Relaxed structures from a DFT study of the etch step (*Si)2(*SiH)SiH + Cl2(g) → (*Si)(*SiH)SiHCl + *SiCl (Cl2 breaking the Si-Si back bond) on Si(100)-(2×1), with one H on each dimer atom

They can include metastable forms and reference structures, such as a clean host or a free molecule. Learned potentials proposed many of the starting structures, and made any amorphous part.

A slab (Cl2H24Si56), relaxed in r2SCAN+rVV10 with the first 32 atoms held:
82
Lattice="10.8715 0 0 0 10.8715 0 0 0 27.5" pbc="T T F"
H 0.806 0.806 6.005
H 6.239 0.804 6
H 1.912 1.912 6.005
H 7.35 1.914 6
H 3.524 3.524 6.005
H 8.957 3.522 6
H 4.63 4.63 6.005
H 10.068 4.632 6
H 0.804 6.239 6
H 6.242 6.242 6.005
H 7.348 7.348 6.005
H 1.914 7.35 6
H 3.522 8.957 6
H 8.959 8.959 6.005
H 4.632 10.068 6
H 10.066 10.066 6.005
Si 0 0 6.928
Si 5.436 0 6.928
Si 2.718 2.718 6.928
Si 8.154 2.718 6.928
Si 0 5.436 6.928
Si 5.436 5.436 6.928
Si 2.718 8.154 6.928
Si 8.154 8.154 6.928
Si 4.077 1.359 8.287
Si 9.513 1.359 8.287
Si 1.359 4.077 8.287
Si 6.795 4.077 8.287
Si 4.077 6.795 8.287
Si 9.513 6.795 8.287
Si 1.359 9.513 8.287
Si 6.795 9.513 8.287
Si 8.131 0.023 9.642
Si 5.458 2.695 9.643
Si 10.848 2.741 9.643
Si 8.176 5.413 9.644
Si 2.695 5.46 9.643
Si 0.024 8.131 9.643
Si 5.412 8.176 9.644
Si 2.742 10.847 9.643
Si 1.358 1.356 10.916
Si 4.079 4.08 10.917
Si 6.793 6.794 10.919
Si 9.512 9.512 10.916
Si 6.795 1.358 11.082
Si 9.512 4.077 11.083
Si 1.362 6.797 11.085
Si 4.076 9.511 11.086
Si 2.716 2.718 12.226
Si 5.432 5.44 12.239
Si 8.153 8.154 12.231
Si -0.001 10.869 12.234
Si 8.151 2.718 12.482
Si 0.001 5.439 12.48
Si 2.722 8.152 12.493
Si 5.44 10.866 12.483
Si 9.582 1.28 13.721
Si 4.012 1.442 13.714
Si 1.437 4.005 13.716
Si 6.719 4.154 13.725
Si 4.155 6.719 13.742
Si 9.438 6.874 13.721
Si 6.873 9.431 13.728
Si 1.278 9.583 13.73
Si 2.199 0.531 14.903
Si 0.492 2.226 14.934
Si 4.929 3.228 14.944
Si 3.221 4.924 14.947
Si 7.654 5.94 14.941
Si 8.659 10.363 14.947
Si 5.953 7.642 14.955
Si 10.361 8.658 14.952
H 2.584 0.21 16.327
H 0.133 2.59 16.336
H 5.304 2.84 16.337
H 2.829 5.282 16.34
H 8.041 5.558 16.331
H 10.729 8.27 16.344
H 8.281 10.746 16.339
H 5.604 8.016 16.354
Cl 2.864 9.164 17.278
Cl 3.158 7.494 18.399

A slab (Cl2H24Si56), relaxed in r2SCAN+rVV10 with the first 32 atoms held:
82
Lattice="10.8715 0 0 0 10.8715 0 0 0 27.5" pbc="T T F"
H 0.806 0.806 6.005
H 6.239 0.804 6
H 1.912 1.912 6.005
H 7.35 1.914 6
H 3.524 3.524 6.005
H 8.957 3.522 6
H 4.63 4.63 6.005
H 10.068 4.632 6
H 0.804 6.239 6
H 6.242 6.242 6.005
H 7.348 7.348 6.005
H 1.914 7.35 6
H 3.522 8.957 6
H 8.959 8.959 6.005
H 4.632 10.068 6
H 10.066 10.066 6.005
Si 0 0 6.928
Si 5.436 0 6.928
Si 2.718 2.718 6.928
Si 8.154 2.718 6.928
Si 0 5.436 6.928
Si 5.436 5.436 6.928
Si 2.718 8.154 6.928
Si 8.154 8.154 6.928
Si 4.077 1.359 8.287
Si 9.513 1.359 8.287
Si 1.359 4.077 8.287
Si 6.795 4.077 8.287
Si 4.077 6.795 8.287
Si 9.513 6.795 8.287
Si 1.359 9.513 8.287
Si 6.795 9.513 8.287
Si 8.131 0.023 9.642
Si 5.458 2.696 9.643
Si 10.848 2.741 9.643
Si 8.175 5.413 9.644
Si 2.695 5.46 9.643
Si 0.025 8.131 9.643
Si 5.412 8.176 9.644
Si 2.742 10.847 9.643
Si 1.358 1.356 10.916
Si 4.079 4.081 10.918
Si 6.793 6.794 10.919
Si 9.513 9.512 10.916
Si 6.794 1.358 11.081
Si 9.512 4.078 11.083
Si 1.362 6.798 11.085
Si 4.076 9.51 11.086
Si 2.716 2.718 12.226
Si 5.432 5.44 12.24
Si 8.154 8.153 12.231
Si -0.001 10.869 12.234
Si 8.15 2.718 12.482
Si 0 5.44 12.48
Si 2.722 8.152 12.494
Si 5.44 10.866 12.482
Si 9.582 1.28 13.721
Si 4.011 1.442 13.714
Si 1.437 4.005 13.715
Si 6.719 4.154 13.725
Si 4.155 6.72 13.744
Si 9.439 6.873 13.722
Si 6.873 9.431 13.726
Si 1.278 9.583 13.731
Si 2.198 0.532 14.903
Si 0.491 2.228 14.933
Si 4.929 3.227 14.945
Si 3.22 4.924 14.948
Si 7.654 5.94 14.941
Si 8.658 10.364 14.947
Si 5.955 7.643 14.954
Si 10.359 8.659 14.954
H 2.576 0.218 16.33
H 0.132 2.592 16.335
H 5.304 2.839 16.337
H 2.825 5.28 16.34
H 8.036 5.56 16.333
H 10.729 8.274 16.346
H 8.278 10.747 16.338
H 5.614 8.017 16.355
Cl 2.925 9.149 17.245
Cl 3.317 7.503 18.371

A slab (Cl2H24Si56), relaxed in r2SCAN+rVV10 with the first 32 atoms held:
82
Lattice="10.8715 0 0 0 10.8715 0 0 0 27.5" pbc="T T F"
H 0.806 0.806 6.005
H 6.239 0.804 6
H 1.912 1.912 6.005
H 7.35 1.914 6
H 3.524 3.524 6.005
H 8.957 3.522 6
H 4.63 4.63 6.005
H 10.068 4.632 6
H 0.804 6.239 6
H 6.242 6.242 6.005
H 7.348 7.348 6.005
H 1.914 7.35 6
H 3.522 8.957 6
H 8.959 8.959 6.005
H 4.632 10.068 6
H 10.066 10.066 6.005
Si 0 0 6.928
Si 5.436 0 6.928
Si 2.718 2.718 6.928
Si 8.154 2.718 6.928
Si 0 5.436 6.928
Si 5.436 5.436 6.928
Si 2.718 8.154 6.928
Si 8.154 8.154 6.928
Si 4.077 1.359 8.287
Si 9.513 1.359 8.287
Si 1.359 4.077 8.287
Si 6.795 4.077 8.287
Si 4.077 6.795 8.287
Si 9.513 6.795 8.287
Si 1.359 9.513 8.287
Si 6.795 9.513 8.287
Si 8.132 0.025 9.635
Si 5.453 2.703 9.649
Si 10.87 2.724 9.629
Si 8.13 5.434 9.612
Si 2.708 5.456 9.643
Si 0.047 8.12 9.642
Si 5.402 8.176 9.653
Si 2.742 10.852 9.687
Si 4.103 4.112 10.943
Si 6.775 6.801 10.941
Si 9.542 9.523 10.883
Si 1.396 1.419 10.986
Si 9.449 4.045 10.955
Si 6.777 1.347 11.071
Si 1.385 6.775 11.094
Si 4.059 9.46 11.137
Si 8.159 8.194 12.188
Si 0.048 10.846 12.222
Si 2.754 2.842 12.342
Si 5.467 5.416 12.31
Si 10.745 5.419 12.304
Si 8.193 2.685 12.423
Si 5.408 0.01 12.481
Si 2.752 8.048 12.608
Si 9.461 6.895 13.626
Si 9.588 1.229 13.677
Si 1.128 3.991 13.659
Si 6.839 4.117 13.709
Si 6.903 9.488 13.68
Si 1.314 9.57 13.745
Si 4.011 1.463 13.766
Si 4.271 6.641 13.931
Si 0.445 2.151 14.934
Si 7.755 5.956 14.898
Si 6.098 7.704 14.924
Si 10.37 8.644 14.912
Si 8.677 10.352 14.923
Si 2.207 0.514 14.96
Si 5.256 2.99 15.038
Cl 1.397 5.506 15.112
Si 4.394 5.044 15.796
H 5.913 2.34 16.213
H 0.045 2.586 16.302
H 8.194 5.597 16.278
H 5.773 8.08 16.331
H 10.709 8.219 16.301
H 8.294 10.748 16.31
H 2.566 0.157 16.363
H 5.669 5.523 16.407
Cl 3.277 4.947 17.545

A slab (Cl2H24Si56), relaxed in r2SCAN+rVV10 with the first 32 atoms held:
82
Lattice="10.8715 0 0 0 10.8715 0 0 0 27.5" pbc="T T F"
H 0.806 0.806 6.006
H 6.239 0.804 6
H 1.912 1.912 6.006
H 7.35 1.914 6
H 3.524 3.524 6.006
H 8.957 3.522 6
H 4.63 4.63 6.006
H 10.068 4.632 6
H 0.804 6.239 6
H 6.242 6.242 6.006
H 7.348 7.348 6.006
H 1.914 7.35 6
H 3.522 8.957 6
H 8.959 8.959 6.006
H 4.632 10.068 6
H 10.066 10.066 6.006
Si 0 0 6.928
Si 5.436 0 6.928
Si 2.718 2.718 6.928
Si 8.154 2.718 6.928
Si 0 5.436 6.928
Si 5.436 5.436 6.928
Si 2.718 8.154 6.928
Si 8.154 8.154 6.928
Si 4.077 1.359 8.287
Si 9.513 1.359 8.287
Si 1.359 4.077 8.287
Si 6.795 4.077 8.287
Si 4.077 6.795 8.287
Si 9.513 6.795 8.287
Si 1.359 9.513 8.287
Si 6.795 9.513 8.287
Si 8.133 0.023 9.634
Si 0.019 2.719 9.627
Si 8.141 5.43 9.607
Si 2.703 5.457 9.647
Si 0.036 8.125 9.643
Si 5.399 8.179 9.646
Si 5.45 2.693 9.651
Si 2.737 10.864 9.699
Si 9.483 4.048 10.938
Si 4.092 4.098 10.941
Si 6.783 6.804 10.917
Si 9.537 9.529 10.897
Si 1.408 1.444 11.028
Si 6.777 1.333 11.073
Si 1.364 6.777 11.09
Si 4.049 9.453 11.132
Si 8.127 8.205 12.19
Si 0.056 10.846 12.233
Si 5.494 5.396 12.262
Si 10.726 5.442 12.328
Si 8.238 2.672 12.373
Si 2.749 2.897 12.419
Si 5.392 10.865 12.483
Si 2.734 8.035 12.595
Si 6.924 4.124 13.63
Si 9.427 6.928 13.632
Si 9.577 1.217 13.676
Si 6.83 9.425 13.707
Si 4.062 1.484 13.788
Si 1.085 4.078 13.776
Si 1.323 9.578 13.763
Si 4.206 6.526 13.865
Si 7.74 5.936 14.906
Si 5.998 7.6 14.948
Si 10.347 8.674 14.916
Si 8.62 10.345 14.917
Si 2.228 0.541 14.967
Si 0.428 2.151 14.956
Si 5.458 2.97 14.989
Cl 1.077 5.661 15.259
Si 3.975 4.707 15.486
H 2.761 3.854 15.578
H 6.08 2.37 16.205
H 0.018 2.519 16.342
H 8.172 5.54 16.277
H 5.682 8.012 16.344
H 10.658 8.247 16.31
H 8.26 10.761 16.304
H 2.557 0.182 16.378
Cl 4.227 5.475 17.392
